Relaxed surfaces of SrRuSi2 (Cmcm)

Miller indices refer to the conventional cell with roughly a = 4.3 Å, b = 17.0 Å, c = 4.2 Å. A slab's termination, or an adsorbate's site, needn't be the most stable one. Unless it was free, the lattice is the bulk crystal's, which may come from another functional.

A (111) slab (8 Ru, 16 Si and 8 Sr atoms), relaxed in r2SCAN with the first 14 atoms held:
32
Lattice="6.0567 0 0 -1.6797 8.745 0 0 0 27.2775" pbc="T T F"
Si 1.337 8.281 11.537
Sr -0.012 0.59 11.722
Ru 3.016 1.917 11.953
Ru -0.012 4.238 12.359
Sr 3.016 5.564 12.591
Si -0.012 6.618 12.775
Si 4.696 2.771 13.631
Si 1.668 2.865 13.647
Si -1.361 7.763 14.503
Sr 3.347 0.072 14.687
Ru 0.319 1.399 14.919
Ru 3.347 3.72 15.324
Sr 0.319 5.046 15.556
Si 3.347 6.1 15.74
Si 4.162 3.665 8.211
Sr 2.661 1.006 8.664
Si 3.97 8.719 8.693
Ru -0.2 2.307 8.862
Sr -0.274 6.042 9.462
Ru 2.789 4.576 9.724
Si 2.68 7.085 9.8
Si 1.172 3.155 10.598
Si 4.584 3.241 10.682
Si 1.78 2.395 16.596
Si 5.191 2.481 16.68
Si 2.004 7.297 17.477
Ru 3.574 1.061 17.553
Sr -1.099 8.34 17.815
Ru 0.507 3.33 18.415
Sr 3.703 4.631 18.614
Si 0.714 5.662 18.584
Si 2.202 1.971 19.067
